Relaxed structures: Fm-3m Pt(100) on P21212 Pd7Se4(010)

10 cells of Pt(100) on 2 of Pd7Se4(010), with [011] along [001]; the film is strained by +0.4% and −4.5% in the plane and +2.9% along its normal. The learned potential PET-MAD placed the film on the substrate, for up to three pairs of terminations. DFT then relaxed up to 6 Å on each side of the interface, with the rest of the substrate held and the rest of the film rigid, and the same atoms of each slab alone.

The interface (42 Pd, 60 Pt and 24 Se atoms), relaxed in r2SCAN+rVV10:
126
Lattice="5.3149 0 0 0 13.9756 0 0 0 40.32" pbc="T T F"
Se 1.073 2.273 7.196
Se 1.073 9.261 7.196
Pd 2.677 4.08 7.544
Pd 2.677 11.068 7.544
Se 4.343 5.826 7.801
Se 4.343 12.814 7.801
Pd 2.657 0.608 7.936
Pd 2.657 7.596 7.936
Pd 4.564 2.535 8.758
Pd 4.564 9.523 8.758
Pd 0.734 4.812 9.255
Pd 0.734 11.8 9.255
Se 2.693 3.479 10.063
Se 1.721 6.947 10.115
Pd 4.362 6.966 10.125
Se 2.693 10.467 10.063
Se 1.721 13.935 10.115
Pd 4.362 13.954 10.125
Pd 0.82 2.156 10.969
Pd 0.82 9.143 10.969
Pd 4.452 4.384 11.459
Pd 4.452 11.372 11.459
Se 4.338 1.223 12.361
Pd 2.692 6.382 12.422
Se 4.338 8.21 12.361
Pd 2.692 13.37 12.422
Pd 2.623 2.888 12.915
Pd 2.623 9.876 12.915
Se 0.977 4.716 12.976
Se 0.977 11.704 12.976
Pd 0.861 0.884 13.878
Pd 0.861 7.872 13.878
Pd 4.523 5.668 14.39
Pd 4.523 12.655 14.39
Se 2.655 0 15.243
Pd 0.939 3.494 15.243
Se 3.565 3.494 15.243
Se 2.655 6.988 15.243
Pd 0.939 10.482 15.243
Se 3.565 10.482 15.243
Pd 4.523 1.32 16.096
Pd 4.523 8.308 16.096
Pd 0.904 6.105 16.648
Pd 0.854 13.102 16.559
Pd 2.609 4.011 17.469
Se 1.064 9.202 17.476
Pd 2.67 11.096 17.499
Se 0.879 2.286 17.649
Pd 2.583 0.585 18.133
Se 4.306 5.633 18.053
Se 4.309 12.87 18.078
Pd 2.774 7.575 18.178
Pd 4.542 9.717 18.914
Pd 4.211 2.513 19.102
Pd 1.019 12.282 19.291
Pd 0.814 4.533 19.378
Se 2.859 10.825 20.231
Se 1.494 6.69 20.382
Pd 4.074 5.993 20.538
Pd 4.274 0.042 20.672
Se 2.825 3.684 20.797
Se 1.699 0.123 20.969
Pd 0.565 2.42 21.146
Pd 0.138 8.494 21.176
Pd 2.825 8.614 21.169
Pd 5.019 11.231 21.257
Pt 4.32 4.098 22.785
Pt 1.532 6.811 22.897
Pt 1.484 12.559 22.918
Pt 1.642 4.096 23.026
Pt 4.279 1.355 23.079
Pt 4.183 6.888 23.065
Pt 1.659 1.295 23.219
Pt 4.137 9.745 23.236
Pt 1.481 9.864 23.178
Pt 4.121 12.644 23.209
Pt 0.228 5.481 24.989
Pt 2.89 5.519 25.021
Pt 0.255 2.767 25.09
Pt 2.939 2.774 25.118
Pt 0.205 8.25 25.107
Pt 2.837 8.289 25.086
Pt 0.194 11.155 25.147
Pt 2.837 11.169 25.154
Pt 0.235 13.937 25.194
Pt 2.892 13.954 25.175
Pt 1.56 1.372 27.142
Pt 1.564 4.165 27.091
Pt 4.227 4.162 27.108
Pt 1.538 6.914 27.106
Pt 4.195 6.898 27.092
Pt 1.534 9.706 27.109
Pt 4.192 9.688 27.127
Pt 4.195 12.512 27.138
Pt 4.218 1.382 27.156
Pt 1.538 12.521 27.159
Pt 0.215 2.743 29.139
Pt 2.873 2.743 29.139
Pt 0.215 5.538 29.139
Pt 2.873 5.538 29.139
Pt 0.215 8.333 29.139
Pt 2.873 8.333 29.139
Pt 0.215 11.129 29.139
Pt 2.873 11.129 29.139
Pt 0.215 13.924 29.139
Pt 2.873 13.924 29.139
Pt 1.543 1.346 31.155
Pt 4.2 1.346 31.155
Pt 1.543 4.141 31.155
Pt 4.2 4.141 31.155
Pt 1.543 6.936 31.155
Pt 4.2 6.936 31.155
Pt 1.543 9.731 31.155
Pt 4.2 9.731 31.155
Pt 1.543 12.526 31.155
Pt 4.2 12.526 31.155
Pt 0.215 2.745 33.124
Pt 2.873 2.745 33.124
Pt 0.215 5.54 33.124
Pt 2.873 5.54 33.124
Pt 0.215 8.335 33.124
Pt 2.873 8.335 33.124
Pt 0.215 11.13 33.124
Pt 2.873 11.13 33.124
Pt 0.215 13.926 33.124
Pt 2.873 13.926 33.124

The slab of P21212 Pd7Se4(010) alone (42 Pd and 24 Se atoms), relaxed in r2SCAN+rVV10:
66
Lattice="5.3149 0 0 0 13.9756 0 0 0 28" pbc="T T F"
Se 1.073 2.273 6.693
Se 1.073 9.261 6.693
Pd 2.677 4.08 7.041
Pd 2.677 11.068 7.041
Se 4.343 5.826 7.297
Se 4.343 12.814 7.297
Pd 2.657 0.608 7.432
Pd 2.657 7.596 7.432
Pd 4.564 2.535 8.255
Pd 4.564 9.523 8.255
Pd 0.734 4.812 8.751
Pd 0.734 11.8 8.751
Se 2.693 3.479 9.559
Se 1.721 6.947 9.612
Pd 4.362 6.966 9.622
Se 2.693 10.467 9.559
Se 1.721 13.935 9.612
Pd 4.362 13.954 9.622
Pd 0.82 2.156 10.466
Pd 0.82 9.143 10.466
Pd 4.452 4.384 10.955
Pd 4.452 11.372 10.955
Se 4.338 1.223 11.858
Pd 2.692 6.382 11.919
Se 4.338 8.21 11.858
Pd 2.692 13.37 11.919
Pd 2.623 2.888 12.412
Pd 2.623 9.876 12.412
Se 0.977 4.716 12.473
Se 0.977 11.704 12.473
Pd 0.861 0.884 13.375
Pd 0.861 7.872 13.375
Pd 4.523 5.668 13.887
Pd 4.523 12.655 13.887
Se 2.655 0 14.74
Pd 0.939 3.494 14.74
Se 3.565 3.494 14.74
Se 2.655 6.988 14.74
Pd 0.939 10.482 14.74
Se 3.565 10.482 14.74
Pd 4.523 1.32 15.593
Pd 4.523 8.308 15.593
Pd 0.805 13.05 16.039
Pd 0.918 6.053 16.118
Se 1.033 2.279 16.975
Pd 2.709 4.066 17.038
Pd 2.508 11.159 17.007
Se 0.915 9.268 17.069
Pd 2.739 0.367 17.5
Se 4.335 5.773 17.576
Pd 2.698 7.612 17.555
Se 4.454 12.513 17.649
Pd 4.327 9.889 18.48
Pd 4.893 3.092 18.745
Pd 5.002 0.404 19.166
Pd 1.051 11.868 19.218
Pd 2.209 2.514 19.351
Pd 2.433 5.356 19.486
Pd 0.898 8.281 19.694
Se 2.038 0.119 19.872
Pd 5.137 5.776 19.877
Pd 3.538 7.926 20.261
Se 2.622 10.246 20.372
Se 3.776 3.769 20.766
Pd 5.059 10.32 21.037
Se 1.618 6.698 21.349

The strained slab of Fm-3m Pt(100) alone (60 Pt atoms), relaxed in r2SCAN+rVV10:
60
Lattice="5.3149 0 0 0 13.9756 0 0 0 23.04" pbc="T T F"
Pt 1.625 1.286 6.534
Pt 4.282 1.284 6.534
Pt 1.625 4.082 6.534
Pt 4.282 4.079 6.534
Pt 1.624 6.877 6.534
Pt 4.282 6.874 6.534
Pt 1.625 9.672 6.534
Pt 4.282 9.669 6.534
Pt 1.625 12.467 6.534
Pt 4.282 12.465 6.534
Pt 0.296 2.682 8.502
Pt 2.954 2.682 8.502
Pt 0.296 5.477 8.502
Pt 2.953 5.477 8.502
Pt 0.296 8.272 8.502
Pt 2.953 8.272 8.502
Pt 0.296 11.067 8.502
Pt 2.954 11.067 8.502
Pt 0.296 13.862 8.502
Pt 2.954 13.862 8.502
Pt 1.625 1.283 10.505
Pt 4.282 1.282 10.505
Pt 1.624 4.078 10.505
Pt 4.282 4.077 10.505
Pt 1.624 6.873 10.505
Pt 4.282 6.873 10.505
Pt 1.625 9.669 10.505
Pt 4.282 9.668 10.505
Pt 1.625 12.463 10.505
Pt 4.282 12.463 10.505
Pt 0.295 2.679 12.524
Pt 2.953 2.679 12.524
Pt 0.295 5.474 12.524
Pt 2.953 5.474 12.524
Pt 0.295 8.269 12.524
Pt 2.953 8.269 12.524
Pt 0.295 11.064 12.524
Pt 2.953 11.064 12.524
Pt 0.295 13.859 12.524
Pt 2.953 13.859 12.524
Pt 1.623 1.281 14.541
Pt 4.281 1.281 14.541
Pt 1.623 4.076 14.541
Pt 4.281 4.076 14.541
Pt 1.623 6.872 14.541
Pt 4.281 6.872 14.541
Pt 1.623 9.667 14.541
Pt 4.281 9.667 14.541
Pt 1.623 12.462 14.541
Pt 4.281 12.462 14.541
Pt 0.295 2.681 16.51
Pt 2.953 2.681 16.51
Pt 0.295 5.476 16.51
Pt 2.953 5.476 16.51
Pt 0.295 8.271 16.51
Pt 2.953 8.271 16.51
Pt 0.295 11.066 16.51
Pt 2.953 11.066 16.51
Pt 0.295 13.861 16.51
Pt 2.953 13.861 16.51

The interface (42 Pd, 60 Pt and 24 Se atoms), relaxed in r2SCAN+rVV10:
126
Lattice="5.3149 0 0 0 13.9756 0 0 0 40.32" pbc="T T F"
Pd 0.593 1.115 7.081
Pd 0.593 8.103 7.081
Pd 4.529 5.773 7.532
Pd 4.529 12.761 7.532
Se 2.558 0.121 7.903
Se 2.558 7.109 7.903
Se 3.452 3.689 8.157
Se 3.452 10.677 8.157
Pd 0.759 3.623 8.354
Pd 0.759 10.611 8.354
Pd 4.24 1.47 9.106
Pd 4.24 8.457 9.106
Pd 0.932 6.243 9.509
Pd 0.932 13.231 9.509
Se 0.94 2.231 10.45
Se 0.94 9.219 10.45
Pd 2.66 4.105 10.497
Pd 2.66 11.093 10.497
Se 4.385 5.811 11.043
Se 4.385 12.799 11.043
Pd 2.666 0.619 11.103
Pd 2.666 7.606 11.103
Pd 4.464 2.591 11.991
Pd 4.464 9.578 11.991
Pd 0.792 4.814 12.472
Pd 0.792 11.802 12.472
Se 1.75 0 13.325
Pd 4.376 0 13.325
Se 2.66 3.494 13.325
Se 1.75 6.988 13.325
Pd 4.376 6.988 13.325
Se 2.66 10.482 13.325
Pd 0.792 2.174 14.178
Pd 0.792 9.162 14.178
Pd 4.454 4.378 14.691
Pd 4.454 11.366 14.691
Se 4.338 1.223 15.592
Se 4.338 8.21 15.592
Pd 2.692 6.382 15.653
Pd 2.692 13.37 15.653
Pd 2.623 2.888 16.146
Pd 2.623 9.876 16.146
Se 0.977 4.716 16.207
Se 0.977 11.704 16.207
Pd 0.875 0.873 17.093
Pd 0.864 7.881 17.096
Pd 4.495 5.638 17.568
Pd 4.498 12.662 17.644
Pd 0.891 3.44 18.443
Se 2.69 7.041 18.421
Pd 0.924 10.477 18.446
Se 3.529 3.407 18.456
Se 3.562 10.453 18.51
Se 2.598 13.962 18.534
Pd 4.572 1.259 19.285
Pd 4.619 8.302 19.337
Pd 0.913 5.968 19.656
Pd 0.856 12.962 19.883
Pd 2.54 3.971 20.785
Pd 2.52 10.931 20.835
Se 0.722 2.351 20.963
Se 4.303 5.577 20.959
Pd 2.618 0.746 21.12
Pd 2.708 7.39 21.061
Se 0.879 9.081 21.076
Se 4.266 12.62 21.302
Pt 4.43 2.799 22.859
Pt 4.449 8.423 23.011
Pt 1.903 5.58 23.11
Pt 1.798 2.751 23.221
Pt 4.352 11.102 23.205
Pt 4.341 0.105 23.252
Pt 4.598 5.595 23.254
Pt 1.798 8.449 23.33
Pt 1.68 11.23 23.314
Pt 1.648 13.903 23.365
Pt 0.529 4.19 25.2
Pt 3.188 4.168 25.168
Pt 0.514 6.963 25.248
Pt 3.175 6.996 25.203
Pt 0.414 1.44 25.258
Pt 3.09 1.433 25.262
Pt 0.415 9.76 25.27
Pt 3.097 9.784 25.289
Pt 0.385 12.578 25.291
Pt 3.059 12.579 25.325
Pt 4.444 2.821 27.242
Pt 4.475 5.578 27.228
Pt 1.755 0.017 27.291
Pt 4.414 0.023 27.267
Pt 1.788 2.816 27.263
Pt 1.825 5.577 27.254
Pt 1.788 8.358 27.271
Pt 4.442 8.36 27.256
Pt 1.755 11.166 27.296
Pt 4.417 11.169 27.269
Pt 0.45 1.395 29.279
Pt 3.108 1.395 29.279
Pt 0.45 4.19 29.279
Pt 3.108 4.19 29.279
Pt 0.45 6.985 29.279
Pt 3.108 6.985 29.279
Pt 0.45 9.78 29.279
Pt 3.108 9.78 29.279
Pt 0.45 12.575 29.279
Pt 3.108 12.575 29.279
Pt 1.778 2.792 31.295
Pt 4.436 2.792 31.295
Pt 1.778 5.587 31.295
Pt 4.436 5.587 31.295
Pt 1.778 8.383 31.295
Pt 4.436 8.383 31.295
Pt 1.778 11.178 31.295
Pt 4.436 11.178 31.295
Pt 1.778 13.973 31.295
Pt 4.436 13.973 31.295
Pt 0.45 1.397 33.264
Pt 3.108 1.397 33.264
Pt 0.45 4.192 33.264
Pt 3.108 4.192 33.264
Pt 0.45 6.987 33.264
Pt 3.108 6.987 33.264
Pt 0.45 9.782 33.264
Pt 3.108 9.782 33.264
Pt 0.45 12.577 33.264
Pt 3.108 12.577 33.264

The slab of P21212 Pd7Se4(010) alone (42 Pd and 24 Se atoms), relaxed in r2SCAN+rVV10:
66
Lattice="5.3149 0 0 0 13.9756 0 0 0 28" pbc="T T F"
Pd 0.593 1.115 6.855
Pd 0.593 8.103 6.855
Pd 4.529 5.773 7.306
Pd 4.529 12.761 7.306
Se 2.558 0.121 7.677
Se 2.558 7.109 7.677
Se 3.452 3.689 7.931
Se 3.452 10.677 7.931
Pd 0.759 3.623 8.128
Pd 0.759 10.611 8.128
Pd 4.24 1.47 8.88
Pd 4.24 8.457 8.88
Pd 0.932 6.243 9.282
Pd 0.932 13.231 9.282
Se 0.94 2.231 10.223
Se 0.94 9.219 10.223
Pd 2.66 4.105 10.271
Pd 2.66 11.093 10.271
Se 4.385 5.811 10.817
Se 4.385 12.799 10.817
Pd 2.666 0.619 10.877
Pd 2.666 7.606 10.877
Pd 4.464 2.591 11.765
Pd 4.464 9.578 11.765
Pd 0.792 4.814 12.246
Pd 0.792 11.802 12.246
Se 1.75 0 13.099
Pd 4.376 0 13.099
Se 2.66 3.494 13.099
Se 1.75 6.988 13.099
Pd 4.376 6.988 13.099
Se 2.66 10.482 13.099
Pd 0.792 2.174 13.952
Pd 0.792 9.162 13.952
Pd 4.454 4.378 14.464
Pd 4.454 11.366 14.464
Se 4.338 1.223 15.366
Pd 2.692 6.382 15.427
Se 4.338 8.21 15.366
Pd 2.692 13.37 15.427
Pd 2.623 2.888 15.92
Pd 2.623 9.876 15.92
Se 0.977 4.716 15.981
Se 0.977 11.704 15.981
Pd 0.862 0.877 16.886
Pd 0.862 7.865 16.886
Pd 4.506 5.655 17.385
Pd 4.507 12.644 17.385
Pd 0.969 3.464 18.211
Se 3.597 3.461 18.225
Se 3.597 10.449 18.225
Pd 0.969 10.451 18.211
Se 2.639 6.979 18.256
Se 2.638 13.966 18.257
Pd 4.58 1.313 19.1
Pd 4.58 8.302 19.1
Pd 0.782 6.053 19.593
Pd 0.782 13.039 19.595
Pd 2.671 4.122 20.411
Pd 2.672 11.108 20.411
Se 0.968 2.364 20.538
Se 0.969 9.351 20.538
Pd 2.639 0.615 20.801
Pd 2.64 7.602 20.801
Se 4.255 5.792 21.14
Se 4.255 12.78 21.142
